Relaxed structures from a DFT study of interstitial H in amorphous In-Ga-Zn oxide (In:Ga:Zn = 1:3:6)

They can include metastable forms and reference structures, such as a clean host or a free molecule. Learned potentials proposed many of the starting structures, and made any amorphous part.

A periodic cell (Ga21HIn7O84Zn42, charge -1), relaxed in HSE06:
155
Lattice="12.5908 0 0 0 12.5908 0 0 0 12.5908" pbc="T T T"
Zn 4.453 1.504 0.009
O 2.736 7.328 0.199
O 7.643 7.353 0.175
Zn 1.313 0.462 0.283
O 11.024 4.257 0.458
Ga 1.237 6.303 0.575
O 10.639 9.253 0.647
Zn 12.533 3.098 0.932
Zn 10.771 7.293 0.972
Ga 9.422 0.708 1.082
Ga 11.736 10.691 1.124
O 7.652 0.264 1.221
Zn 8.931 10.197 1.269
O 8.195 4.045 1.43
O 10.251 11.739 1.392
Ga 6.233 3.296 1.545
O 1.438 4.713 1.505
O 5.396 9.076 1.534
Zn 4.626 10.966 1.477
O 0.024 7.218 1.619
O 4.203 2.418 1.686
In 7.551 6.067 1.72
O 5.705 5.056 1.774
O 2.887 10.169 1.823
In 3.489 8.244 1.879
O 1.873 0.223 2.234
Zn 3.007 3.814 2.242
Zn 10.036 4.249 2.176
O 9.599 6.387 2.24
H 10.89 1.921 2.356
O 9.935 1.752 2.623
O 0.095 10.332 2.656
Zn 0.429 1.574 2.778
Zn 6.686 0.536 2.918
Ga 1.767 11.082 2.949
O 4.962 12.213 2.907
Zn 3.508 1.143 3.046
O 8.141 10.115 3.042
O 6.643 2.447 3.117
Zn 0.021 8.416 3.177
Zn 6.534 8.995 3.202
Zn 0.486 4.487 3.313
O 3.472 6.794 3.265
O 1.685 2.864 3.465
Zn 5.052 5.717 3.5
O 6.89 7.034 3.524
O 11.203 4.618 3.668
Ga 10.339 6.23 3.926
O 3.954 4.132 4.032
Ga 10.27 1.135 4.402
O 12.057 1.217 4.422
O 11.111 7.785 4.372
O 1.443 8.348 4.47
Ga 8.429 11.04 4.59
O 2.506 11.129 4.643
O 7.498 0.059 4.664
Ga 2.361 6.828 4.748
O 5.444 9.603 4.655
In 5.547 2.988 4.757
In 4.599 11.483 4.832
O 4.237 1.277 4.937
O 1.288 5.312 5
O 10.079 11.933 4.953
Zn 2.468 3.55 5.101
O 9.107 5.576 5.138
Ga 7.405 6.258 5.136
O 6.019 5.076 5.262
O 9.39 2.155 5.639
Zn 1.659 9.785 5.791
Zn 0.053 2.07 6.016
O 8.007 10.012 6.031
O 12.314 10.147 5.994
Ga 7.882 1.163 6.146
Zn 9.861 4.042 6.183
O 3.383 6.783 6.241
In 11.332 8.388 6.311
Zn 6.223 8.998 6.295
Ga 11.355 11.644 6.297
O 1.934 2.309 6.444
O 6.658 2.482 6.401
O 7.211 7.252 6.645
O 11.738 3.748 6.733
Zn 4.709 5.399 6.659
Zn 0.292 5.461 6.711
O 4.944 11.821 6.833
In 3.854 1.192 7.027
O 12.234 0.426 7.092
O 4.054 3.649 7.397
O 12.554 7.226 7.39
O 9.69 8.293 7.592
O 2.28 9.221 7.599
Ga 8.828 9.975 7.65
O 8.011 0.213 7.698
Ga 3.528 7.72 7.842
O 4.929 8.962 7.754
O 10.358 11.004 7.768
O 9.201 5.128 7.899
Ga 8.525 6.874 7.903
Zn 2.183 3.397 8.012
Zn 3.617 10.71 7.994
O 2.584 12.412 7.986
Zn 6.329 2.912 8.263
Ga 0.93 0.341 8.406
O 4.606 6.262 8.444
O 0.994 4.861 8.494
Zn 12.126 3.426 8.625
In 6.225 12.226 8.598
O 5.15 1.428 8.688
Zn 0.854 8.312 8.732
O 7.495 10.171 8.891
O 0.971 2.08 9.074
O 8.054 2.702 9.337
Zn 4.259 4.435 9.261
Zn 8.752 0.932 9.432
Ga 9.17 4.151 9.445
Ga 11.035 11.54 9.43
O 7.796 7.178 9.548
O 2.429 7.273 9.539
Zn 5.785 9.313 9.458
O 6.094 4.462 9.631
O 4.851 11.056 9.593
O 0.289 11.624 9.575
O 10.606 0.692 9.671
Zn 6.007 6.513 9.726
Ga 1.734 5.61 10.025
O 10.906 3.762 10.054
O 2.793 4.114 10.4
O 0.112 8.957 10.381
O 10.177 10.366 10.51
Zn 8.324 10.604 10.603
O 7.461 12.467 10.569
Zn 1.941 2.382 10.794
O 5.261 8.102 10.879
Ga 0.928 10.482 10.946
Zn 6.885 3.408 10.982
Zn 3.778 11.764 11.01
Zn 11.297 1.789 11.067
O 8.499 4.703 11.092
Zn 3.251 8.269 11.12
O 2.691 10.15 11.083
Zn 8.575 6.693 11.248
Zn 10.98 8.757 11.2
Zn 11.388 5.228 11.381
O 0.642 5.796 11.467
O 2.888 0.854 11.625
O 10.467 6.94 11.596
O 0.393 2.025 11.934
O 9.704 1.707 12.214
Ga 6.888 12.153 12.294
O 6.15 2.523 12.44
Zn 9.247 3.538 12.444
Zn 6.322 8.681 12.443
O 7.538 10.343 12.387
O 0.302 11.375 12.451
O 5.083 12.112 12.542

A periodic cell (Ga21HIn7O84Zn42, charge -1), relaxed in r2SCAN:
155
Lattice="12.5908 0 0 0 12.5908 0 0 0 12.5908" pbc="T T T"
Zn 1.305 0.35 0.144
O 7.532 7.311 0.148
O 2.646 7.588 0.212
Ga 1.349 6.329 0.428
O 11.14 4.249 0.656
O 1.95 4.646 0.711
O 10.692 9.166 0.667
Zn 0.349 3.466 0.84
Zn 10.792 7.201 1.038
Ga 11.745 10.664 1.084
Ga 9.463 0.737 1.158
O 7.67 0.254 1.255
Zn 8.949 10.163 1.297
O 10.256 11.706 1.359
O 8.204 4.038 1.484
Zn 4.651 11.02 1.488
Ga 6.29 3.269 1.552
O 5.375 9.119 1.564
O 4.167 2.342 1.654
In 7.522 6.068 1.743
O 5.677 5.008 1.765
O 0.087 6.754 1.83
O 2.892 10.273 1.79
O 1.395 0.098 2.033
Zn 3.028 3.848 2.033
In 3.446 8.335 1.976
O 9.465 6.64 2.284
Zn 9.965 3.713 2.408
O 9.814 1.768 2.642
O 0.091 10.164 2.585
O 1.007 3.37 2.771
Ga 1.693 11.08 2.913
O 4.969 12.261 2.934
Zn 6.745 0.55 2.952
Zn 3.697 1.205 3.143
Zn 0.132 5.11 3.122
O 8.123 10.125 3.061
O 6.584 2.458 3.167
O 3.376 6.74 3.222
Zn 12.553 8.336 3.22
Zn 6.516 9.011 3.222
Zn 0.898 1.472 3.274
Zn 4.911 5.625 3.433
O 6.758 7.042 3.531
O 10.968 4.614 3.75
O 3.772 3.97 3.902
Ga 10.095 6.225 3.932
H 2.373 1.472 4.046
Ga 10.271 1.153 4.289
O 11.128 7.65 4.412
O 1.51 8.436 4.375
O 12.054 1.254 4.464
Ga 8.418 11.062 4.609
O 2.47 11.188 4.601
O 7.456 0.064 4.724
Zn 2.081 3.614 4.715
Ga 2.311 6.866 4.747
O 5.388 9.608 4.667
In 5.508 3.015 4.835
O 1.115 5.426 4.866
In 4.597 11.523 4.888
O 10.074 11.951 4.919
O 4.482 1.212 5.136
O 5.787 5.106 5.228
O 8.9 5.577 5.182
Ga 7.209 6.281 5.158
O 9.455 2.148 5.635
Zn 1.655 9.839 5.766
O 12.294 10.173 5.92
O 7.984 10.007 6.041
Zn 12.405 2.176 6.099
Ga 7.926 1.208 6.163
O 1.708 2.548 6.221
Zn 9.734 4.057 6.185
O 3.257 6.716 6.282
In 11.283 8.425 6.31
Zn 6.18 9.034 6.315
Ga 11.341 11.679 6.273
O 6.801 2.637 6.437
Zn 4.562 5.316 6.712
Zn 0.203 5.486 6.658
O 7.097 7.247 6.692
O 11.599 3.847 6.807
O 4.976 11.743 6.921
O 12.191 0.464 7.106
In 3.985 1.22 7.161
O 12.577 7.269 7.325
O 4.036 3.51 7.441
O 9.643 8.269 7.596
O 2.274 9.263 7.562
O 8.072 0.246 7.719
Ga 8.823 9.97 7.658
O 4.915 8.908 7.789
O 10.368 10.986 7.754
Zn 2.119 3.424 7.855
O 9.157 5.133 7.945
Ga 8.454 6.864 7.912
Ga 3.502 7.694 7.862
Zn 3.613 10.709 8.028
O 2.601 12.489 7.984
Zn 6.464 2.914 8.317
Ga 0.918 0.378 8.389
O 0.987 4.905 8.426
O 4.542 6.17 8.467
In 6.31 12.171 8.642
Zn 12.127 3.495 8.664
Zn 0.841 8.337 8.679
O 5.303 1.421 8.794
O 7.498 10.168 8.912
O 0.968 2.123 9.063
Zn 4.27 4.295 9.321
O 8.137 2.701 9.415
Ga 11.042 11.509 9.434
Zn 8.812 0.924 9.481
Ga 9.225 4.175 9.506
O 2.427 7.326 9.514
Zn 5.804 9.268 9.475
O 0.305 11.585 9.481
O 7.739 7.187 9.569
O 4.875 11.023 9.614
O 6.105 4.427 9.683
Zn 5.957 6.473 9.738
O 10.662 0.667 9.756
Ga 1.721 5.646 9.962
O 10.954 3.766 10.145
O 0.079 8.92 10.327
O 2.737 4.136 10.384
O 10.186 10.299 10.489
Zn 8.342 10.557 10.648
O 7.528 12.439 10.601
Zn 1.91 2.425 10.814
O 5.231 8.08 10.888
Ga 0.91 10.445 10.862
Zn 6.96 3.39 11.037
O 2.68 10.192 11
Zn 3.792 11.784 10.98
Zn 3.26 8.336 11.093
Zn 11.316 1.784 11.167
O 8.544 4.712 11.161
Zn 10.986 8.698 11.222
O 0.567 5.989 11.346
Zn 8.543 6.71 11.265
Zn 11.397 5.205 11.492
O 2.876 0.859 11.561
O 10.44 6.898 11.675
O 0.404 2.039 12.09
O 9.717 1.751 12.27
O 0.205 11.334 12.317
Ga 6.922 12.153 12.324
O 7.544 10.315 12.422
O 6.173 2.487 12.456
Zn 9.354 3.608 12.536
Zn 6.27 8.692 12.463
O 5.098 12.119 12.523
Zn 4.455 1.488 12.563

A periodic cell (Ga21HIn7O84Zn42, charge -1), relaxed in HSE06:
155
Lattice="12.5908 0 0 0 12.5908 0 0 0 12.5908" pbc="T T T"
O 7.517 7.28 0.139
Zn 1.324 0.355 0.157
O 2.656 7.579 0.206
Ga 1.345 6.339 0.427
O 11.146 4.257 0.647
O 1.938 4.665 0.734
O 10.705 9.176 0.665
Zn 0.354 3.466 0.83
Zn 10.79 7.211 1.033
Ga 11.752 10.67 1.083
Ga 9.46 0.738 1.168
O 7.673 0.244 1.251
Zn 8.962 10.177 1.306
O 10.269 11.715 1.354
O 8.228 4.058 1.492
Zn 4.652 11.013 1.5
Ga 6.37 3.3 1.552
O 5.388 9.113 1.56
O 4.088 2.29 1.659
O 5.706 5.011 1.778
In 7.53 6.086 1.755
O 0.088 6.771 1.823
O 2.903 10.245 1.807
In 3.476 8.319 1.944
O 1.436 0.092 2.049
Zn 3.015 3.818 2.026
O 9.462 6.659 2.283
Zn 9.996 3.704 2.407
O 0.095 10.172 2.583
O 9.803 1.765 2.651
O 0.992 3.359 2.767
Zn 6.727 0.545 2.947
Ga 1.703 11.063 2.912
O 4.961 12.243 2.954
Zn 3.652 1.17 3.147
Zn 0.142 5.116 3.12
O 8.134 10.124 3.069
O 6.563 2.454 3.151
O 3.399 6.78 3.239
Zn 12.544 8.345 3.228
Zn 6.522 9.011 3.23
Zn 0.88 1.459 3.283
Zn 4.906 5.62 3.431
O 6.773 7.04 3.538
O 10.972 4.643 3.737
O 3.772 3.975 3.897
Ga 10.086 6.237 3.927
H 2.347 1.472 4.098
Ga 10.25 1.148 4.299
O 11.103 7.665 4.415
O 1.477 8.424 4.405
O 12.027 1.264 4.462
Ga 8.421 11.061 4.614
O 2.473 11.171 4.6
O 7.48 0.072 4.71
Zn 2.074 3.613 4.696
Ga 2.315 6.876 4.747
O 5.402 9.621 4.671
In 5.492 3.006 4.812
O 1.124 5.438 4.859
In 4.582 11.51 4.893
O 10.075 11.947 4.924
O 4.476 1.212 5.142
O 5.785 5.094 5.226
O 8.896 5.57 5.168
Ga 7.206 6.264 5.158
O 9.439 2.147 5.639
Zn 1.634 9.837 5.773
O 7.989 10.019 6.048
O 12.273 10.164 5.951
Zn 12.388 2.175 6.098
Ga 7.91 1.211 6.155
O 1.674 2.581 6.212
Zn 9.729 4.061 6.189
O 3.255 6.716 6.282
In 11.282 8.41 6.309
Zn 6.187 9.031 6.315
Ga 11.329 11.675 6.283
O 6.774 2.628 6.418
Zn 4.545 5.302 6.706
Zn 0.211 5.481 6.656
O 7.111 7.244 6.679
O 11.587 3.853 6.814
O 4.978 11.742 6.913
O 12.192 0.455 7.103
In 4.01 1.212 7.159
O 12.555 7.262 7.335
O 4.021 3.497 7.45
O 9.642 8.273 7.583
O 2.283 9.262 7.564
O 8.051 0.26 7.715
Ga 8.826 9.971 7.66
O 4.917 8.901 7.785
O 10.353 11.004 7.765
Zn 2.105 3.41 7.855
O 9.146 5.136 7.949
Ga 8.455 6.868 7.909
Ga 3.507 7.691 7.856
Zn 3.612 10.716 8.025
O 2.602 12.508 7.961
Zn 6.467 2.908 8.307
Ga 0.921 0.381 8.378
O 0.988 4.903 8.431
O 4.544 6.168 8.459
In 6.31 12.167 8.637
Zn 12.126 3.506 8.667
Zn 0.849 8.329 8.676
O 5.313 1.411 8.781
O 7.505 10.17 8.913
O 0.962 2.118 9.061
Zn 4.262 4.298 9.312
O 8.134 2.706 9.411
Ga 11.048 11.518 9.434
Zn 8.804 0.926 9.471
Ga 9.218 4.176 9.505
O 2.432 7.315 9.507
Zn 5.799 9.28 9.465
O 0.308 11.602 9.485
O 7.741 7.176 9.563
O 4.877 11.035 9.604
O 6.095 4.42 9.678
Zn 5.955 6.47 9.733
O 10.65 0.666 9.768
Ga 1.725 5.64 9.961
O 10.945 3.781 10.14
O 0.091 8.935 10.322
O 2.734 4.134 10.384
O 10.197 10.305 10.484
Zn 8.356 10.568 10.642
O 7.526 12.435 10.604
Zn 1.915 2.409 10.808
O 5.236 8.091 10.881
Ga 0.915 10.457 10.86
Zn 6.949 3.395 11.032
O 2.681 10.194 10.999
Zn 3.803 11.779 10.989
Zn 3.259 8.334 11.082
Zn 11.312 1.777 11.179
O 8.541 4.703 11.159
Zn 11.002 8.708 11.219
O 0.576 5.993 11.344
Zn 8.546 6.7 11.26
Zn 11.402 5.221 11.479
O 2.891 0.857 11.562
O 10.44 6.909 11.67
O 0.409 2.032 12.091
O 9.725 1.758 12.293
O 0.224 11.333 12.326
Ga 6.93 12.133 12.324
O 7.56 10.309 12.418
O 6.173 2.516 12.477
Zn 9.37 3.621 12.533
Zn 6.284 8.683 12.459
O 5.112 12.107 12.531
Zn 4.472 1.481 12.585

A periodic cell (Ga21HIn7O84Zn42, charge -1), relaxed in r2SCAN:
155
Lattice="12.5908 0 0 0 12.5908 0 0 0 12.5908" pbc="T T T"
O 7.553 7.314 0.156
O 2.71 7.347 0.253
Zn 1.182 0.585 0.359
Zn 0.103 3.437 0.638
O 10.984 4.337 0.552
Ga 1.216 6.33 0.604
O 10.63 9.27 0.659
Zn 10.724 7.287 0.993
Ga 9.419 0.765 1.131
O 7.643 0.279 1.204
Ga 11.712 10.725 1.157
Zn 8.907 10.214 1.267
O 8.151 4.013 1.441
Zn 4.614 10.947 1.438
O 10.214 11.756 1.417
Ga 6.262 3.258 1.529
O 1.46 4.669 1.531
O 4.131 2.436 1.625
O 5.343 9.053 1.554
O 12.39 1.743 1.654
In 7.524 6.044 1.728
O 12.575 7.189 1.651
O 5.615 4.99 1.788
O 2.858 10.216 1.83
H 11.477 1.656 1.989
In 3.405 8.272 1.994
Zn 3.227 4.047 2.121
O 1.948 0.296 2.317
Zn 9.955 3.784 2.307
O 9.508 6.522 2.262
O 9.849 1.788 2.635
O 0.087 10.351 2.682
Zn 6.755 0.5 2.924
O 5.027 12.162 2.886
Zn 3.686 1.081 2.955
O 8.101 10.113 3.036
Ga 1.757 11.132 2.984
O 6.567 2.406 3.121
O 3.387 6.626 3.187
Zn 0.007 8.424 3.197
Zn 6.51 8.984 3.195
Zn 0.886 1.761 3.276
Zn 0.456 4.391 3.382
Zn 5.039 5.706 3.537
O 6.8 6.999 3.529
O 11.159 4.525 3.606
Ga 10.321 6.156 3.85
O 3.834 4.036 4.018
Ga 10.302 1.143 4.303
O 1.573 8.378 4.339
O 11.194 7.65 4.402
O 12.097 1.141 4.504
Ga 8.42 11.03 4.591
O 7.441 0.024 4.704
Zn 2.219 3.249 4.693
Ga 2.32 6.769 4.721
O 5.391 9.544 4.653
O 2.502 11.141 4.679
In 5.496 2.954 4.792
In 4.618 11.47 4.838
O 4.227 1.22 4.918
O 10.064 11.933 4.917
O 1.188 5.318 4.994
O 9.077 5.51 5.088
Ga 7.383 6.212 5.124
O 5.954 5.045 5.237
O 9.442 2.128 5.63
Zn 1.671 9.747 5.774
O 12.311 10.112 5.917
O 7.988 9.977 6.022
Ga 7.926 1.152 6.145
Zn 12.534 2.067 6.126
Zn 9.829 4.018 6.192
O 3.354 6.767 6.215
Ga 11.368 11.633 6.236
O 1.907 2.278 6.316
In 11.297 8.368 6.326
Zn 6.199 8.96 6.289
O 6.697 2.481 6.401
Zn 4.65 5.363 6.649
O 7.169 7.208 6.63
Zn 0.257 5.473 6.729
O 11.706 3.759 6.795
O 4.947 11.797 6.852
In 3.843 1.177 7.038
O 12.209 0.384 7.137
O 4.074 3.584 7.371
O 12.554 7.236 7.427
O 9.653 8.276 7.611
O 2.252 9.198 7.6
Ga 8.813 9.98 7.647
O 8.038 0.195 7.705
O 10.377 10.97 7.731
Zn 2.162 3.453 7.801
Ga 3.491 7.69 7.844
O 4.912 8.925 7.759
O 9.171 5.125 7.886
Ga 8.476 6.864 7.907
Zn 3.617 10.675 7.993
O 2.591 12.379 8.002
Zn 6.346 2.892 8.26
Ga 0.938 0.317 8.417
O 4.539 6.206 8.438
O 1.033 4.858 8.501
In 6.232 12.199 8.608
O 5.158 1.415 8.71
Zn 12.16 3.435 8.691
Zn 0.831 8.324 8.786
O 7.471 10.166 8.888
O 1.034 2.095 8.979
O 8.064 2.695 9.345
Zn 4.237 4.341 9.251
Zn 8.758 0.921 9.445
Ga 9.17 4.157 9.443
Ga 11.028 11.546 9.399
O 7.723 7.185 9.541
Zn 5.774 9.277 9.47
O 6.082 4.439 9.617
O 2.401 7.276 9.581
O 4.833 11.024 9.609
O 0.284 11.621 9.601
O 10.616 0.705 9.68
Zn 5.941 6.481 9.727
O 10.905 3.799 10.079
Ga 1.758 5.588 10.064
O 0.109 8.962 10.449
O 2.842 4.132 10.492
O 10.157 10.376 10.487
Zn 8.301 10.583 10.612
O 7.461 12.461 10.567
Zn 2.015 2.363 10.69
O 5.215 8.073 10.882
Zn 6.89 3.393 10.976
Ga 0.91 10.513 11.007
Zn 3.747 11.767 11.003
Zn 11.297 1.795 11.088
O 8.484 4.723 11.09
O 2.673 10.152 11.129
Zn 8.526 6.72 11.235
Zn 3.221 8.276 11.159
Zn 10.957 8.792 11.234
Zn 11.328 5.271 11.404
O 0.63 5.724 11.517
O 2.835 0.838 11.629
O 10.421 6.971 11.601
O 0.435 2.166 11.799
O 9.715 1.751 12.233
Ga 6.873 12.159 12.291
O 6.134 2.496 12.418
Zn 9.267 3.596 12.446
O 7.501 10.326 12.392
Zn 4.418 1.515 12.537
Zn 6.257 8.67 12.453
O 0.273 11.445 12.489
O 5.061 12.123 12.531

A periodic cell (Ga21HIn7O84Zn42, charge -1), relaxed in HSE06:
155
Lattice="12.5908 0 0 0 12.5908 0 0 0 12.5908" pbc="T T T"
O 7.549 7.287 0.141
O 2.716 7.333 0.241
Zn 1.192 0.575 0.363
O 10.985 4.339 0.546
Zn 0.089 3.425 0.633
Ga 1.217 6.329 0.597
O 10.643 9.276 0.657
Zn 10.733 7.293 0.987
Ga 9.424 0.763 1.138
O 7.651 0.27 1.203
Ga 11.722 10.724 1.156
Zn 8.921 10.223 1.274
O 10.229 11.759 1.405
Ga 6.296 3.284 1.526
O 8.174 4.019 1.452
O 1.428 4.673 1.526
O 5.366 9.053 1.544
Zn 4.626 10.943 1.455
O 4.099 2.401 1.629
O 12.586 7.198 1.641
O 12.395 1.744 1.662
In 7.543 6.052 1.729
O 5.668 5.009 1.78
In 3.451 8.255 1.944
O 2.879 10.187 1.852
H 11.489 1.644 2
Zn 3.113 3.923 2.157
O 1.947 0.27 2.329
Zn 9.969 3.769 2.313
O 9.509 6.543 2.255
O 9.861 1.775 2.642
O 0.096 10.342 2.675
Zn 6.753 0.504 2.925
O 5.034 12.146 2.913
Zn 3.688 1.052 2.969
O 8.118 10.115 3.044
Ga 1.765 11.107 2.983
O 6.544 2.408 3.106
O 3.403 6.695 3.219
Zn 12.586 8.416 3.201
Zn 6.529 8.977 3.201
Zn 0.888 1.743 3.286
Zn 0.439 4.428 3.386
Zn 5.02 5.69 3.499
O 6.819 7 3.522
O 11.148 4.551 3.606
Ga 10.29 6.167 3.849
O 3.835 4.04 4.002
Ga 10.302 1.137 4.312
O 11.158 7.657 4.403
O 1.496 8.357 4.411
O 12.091 1.157 4.511
Ga 8.428 11.033 4.595
O 7.474 0.037 4.691
Zn 2.217 3.295 4.734
Ga 2.323 6.789 4.735
O 5.413 9.546 4.655
O 2.506 11.115 4.677
In 5.49 2.963 4.776
In 4.606 11.439 4.841
O 4.232 1.234 4.923
O 10.075 11.929 4.92
O 1.213 5.316 5.002
O 9.056 5.502 5.079
Ga 7.365 6.204 5.115
O 5.931 5.053 5.224
O 9.441 2.125 5.631
Zn 1.644 9.752 5.793
O 7.993 9.991 6.027
O 12.288 10.113 5.96
Ga 7.916 1.167 6.134
Zn 12.535 2.064 6.135
Zn 9.827 4.018 6.188
O 3.345 6.773 6.229
O 1.908 2.277 6.327
In 11.302 8.355 6.316
Zn 6.209 8.957 6.291
Ga 11.348 11.632 6.26
O 6.699 2.506 6.373
Zn 4.635 5.366 6.649
O 7.182 7.204 6.62
Zn 0.263 5.473 6.734
O 11.704 3.762 6.794
O 4.936 11.796 6.837
In 3.834 1.168 7.018
O 12.202 0.381 7.143
O 4.059 3.599 7.382
O 12.532 7.231 7.433
O 9.655 8.276 7.587
O 2.259 9.201 7.613
Ga 8.815 9.971 7.648
O 8.007 0.219 7.697
O 10.353 10.99 7.748
Zn 2.159 3.432 7.83
Ga 3.499 7.699 7.845
O 4.913 8.931 7.755
O 9.172 5.123 7.887
Ga 8.485 6.861 7.894
Zn 3.611 10.685 7.995
O 2.578 12.387 7.979
Zn 6.341 2.893 8.24
Ga 0.932 0.319 8.415
O 4.548 6.223 8.439
O 1.029 4.855 8.504
In 6.22 12.208 8.59
O 5.151 1.414 8.665
Zn 12.154 3.445 8.689
Zn 0.834 8.314 8.781
O 7.477 10.169 8.886
O 1.021 2.09 8.986
Zn 4.24 4.367 9.247
O 8.056 2.7 9.337
Zn 8.745 0.925 9.432
Ga 9.163 4.155 9.44
Ga 11.027 11.549 9.407
O 7.742 7.173 9.53
Zn 5.768 9.301 9.46
O 6.08 4.442 9.609
O 2.401 7.264 9.578
O 4.834 11.047 9.597
O 0.28 11.632 9.606
O 10.599 0.698 9.691
Zn 5.954 6.49 9.72
O 10.896 3.805 10.073
Ga 1.754 5.582 10.06
O 0.115 8.973 10.44
O 2.834 4.126 10.471
O 10.16 10.372 10.482
Zn 8.308 10.599 10.602
O 7.452 12.462 10.567
Zn 2.008 2.355 10.697
O 5.224 8.092 10.874
Zn 6.882 3.402 10.968
Ga 0.915 10.515 11.001
Zn 3.757 11.76 11.019
Zn 11.287 1.786 11.096
O 8.485 4.711 11.086
Zn 3.227 8.272 11.144
O 2.674 10.152 11.126
Zn 8.538 6.708 11.228
Zn 10.969 8.796 11.233
Zn 11.331 5.274 11.398
O 0.634 5.725 11.514
O 2.849 0.841 11.631
O 10.428 6.975 11.597
O 0.431 2.149 11.805
O 9.718 1.755 12.251
Ga 6.883 12.148 12.292
O 6.133 2.522 12.428
Zn 9.274 3.602 12.45
Zn 6.283 8.664 12.445
O 7.519 10.327 12.387
Zn 4.434 1.51 12.548
O 0.286 11.434 12.492
O 5.075 12.114 12.541

A periodic cell (Ga21In7O84Zn42), relaxed in r2SCAN:
154
Lattice="12.5908 0 0 0 12.5908 0 0 0 12.5908" pbc="T T T"
O 7.532 7.284 0.105
Zn 1.116 0.649 0.178
O 2.739 7.31 0.227
O 11.028 4.365 0.634
Ga 1.269 6.279 0.555
Zn 0.05 3.272 0.731
O 10.743 9.242 0.705
Zn 10.743 7.264 1.032
Ga 11.797 10.745 1.132
O 7.772 0.284 1.211
Ga 9.598 0.807 1.169
Zn 8.979 10.248 1.296
O 12.421 1.489 1.394
O 10.297 11.749 1.439
Ga 6.37 3.284 1.519
O 8.171 4.066 1.475
O 1.46 4.636 1.546
O 5.441 9.057 1.538
Zn 4.689 10.954 1.464
O 3.977 2.315 1.608
In 7.495 6.079 1.712
O 5.573 4.963 1.755
O 0.038 6.97 1.822
O 2.944 10.161 1.818
In 3.54 8.234 1.905
Zn 3.241 3.987 1.981
O 9.44 6.654 2.281
Zn 10.018 3.729 2.365
O 2.008 0.162 2.509
O 9.646 1.835 2.708
O 0.155 10.336 2.671
Zn 6.835 0.51 2.891
O 5.102 12.153 2.914
Zn 3.695 1.021 3.002
Zn 0.244 5.294 3.045
Zn 0.452 1.042 3.084
O 6.501 2.401 3.102
O 8.166 10.114 3.061
Ga 1.878 10.976 3.055
O 3.39 6.717 3.24
Zn 6.573 8.994 3.205
Zn 12.514 8.483 3.258
Zn 4.984 5.683 3.487
O 6.744 6.983 3.52
O 11.135 4.654 3.619
O 3.749 4 3.892
Ga 10.167 6.211 3.883
Ga 10.174 1.232 4.34
O 11.129 7.667 4.422
O 1.466 8.442 4.423
O 11.956 1.513 4.458
Ga 8.449 11.052 4.606
O 7.458 0.04 4.71
O 5.449 9.542 4.657
O 2.603 11.043 4.749
In 5.429 2.937 4.76
Ga 2.325 6.908 4.753
O 1.138 5.425 4.852
In 4.697 11.469 4.871
O 10.087 11.999 4.924
O 4.222 1.196 4.951
Zn 2.261 3.798 4.973
O 8.974 5.499 5.103
Ga 7.288 6.202 5.124
O 5.857 5.022 5.211
O 9.36 2.176 5.715
Zn 1.647 9.79 5.873
O 12.279 10.147 5.937
O 8.021 9.996 6.038
O 1.744 2.477 6.13
Ga 7.862 1.152 6.182
Zn 12.427 2.19 6.155
Zn 9.747 4.055 6.258
O 3.276 6.711 6.277
In 11.276 8.396 6.34
Zn 6.22 8.976 6.303
Ga 11.318 11.649 6.287
O 6.57 2.43 6.421
O 7.118 7.196 6.636
Zn 4.665 5.372 6.689
Zn 0.197 5.492 6.722
O 11.628 3.859 6.848
O 5.041 11.808 6.888
O 12.231 0.427 7.051
In 3.985 1.185 7.065
O 4.024 3.548 7.329
O 12.576 7.262 7.386
O 9.634 8.276 7.62
O 2.269 9.218 7.649
O 8.038 0.206 7.736
Ga 8.812 9.988 7.677
Zn 2.139 3.39 7.787
O 4.915 8.924 7.758
O 10.37 10.985 7.782
O 9.099 5.131 7.902
Ga 8.44 6.877 7.908
Ga 3.499 7.69 7.875
O 2.613 12.417 7.877
Zn 3.648 10.699 7.988
Ga 0.954 0.312 8.338
Zn 6.409 2.88 8.299
O 4.568 6.195 8.446
O 1.046 4.861 8.47
Zn 12.178 3.466 8.731
In 6.265 12.205 8.691
O 5.188 1.437 8.798
Zn 0.837 8.311 8.777
O 1.063 2.09 8.899
O 7.486 10.165 8.931
Zn 4.267 4.303 9.224
O 8.094 2.691 9.369
Ga 11.065 11.536 9.447
Zn 8.803 0.923 9.455
Ga 9.159 4.183 9.469
Zn 5.781 9.275 9.468
O 0.332 11.603 9.527
O 6.101 4.425 9.629
O 7.728 7.19 9.558
O 2.423 7.269 9.564
O 4.832 11.024 9.619
O 10.659 0.701 9.681
Zn 5.955 6.464 9.768
Ga 1.781 5.577 10.028
O 10.894 3.85 10.077
O 0.124 8.949 10.429
O 2.873 4.138 10.465
O 10.204 10.368 10.54
Zn 2.051 2.373 10.638
Zn 8.346 10.584 10.639
O 7.508 12.465 10.589
O 5.231 8.072 10.883
Zn 6.901 3.381 11.004
Ga 0.95 10.494 10.953
Zn 3.771 11.742 11.045
Zn 11.284 1.844 11.074
O 8.481 4.719 11.127
Zn 3.249 8.263 11.129
O 2.703 10.125 11.125
Zn 8.577 6.717 11.23
Zn 11 8.773 11.271
Zn 11.377 5.234 11.444
O 0.653 5.772 11.481
O 2.81 0.82 11.602
O 0.412 2.379 11.622
O 10.464 6.949 11.655
O 9.735 1.794 12.243
Ga 6.948 12.187 12.33
O 6.13 2.491 12.448
Zn 6.324 8.711 12.413
O 7.567 10.337 12.422
O 0.308 11.428 12.416
Zn 4.419 1.477 12.548
Zn 9.306 3.636 12.495
O 5.118 12.124 12.537
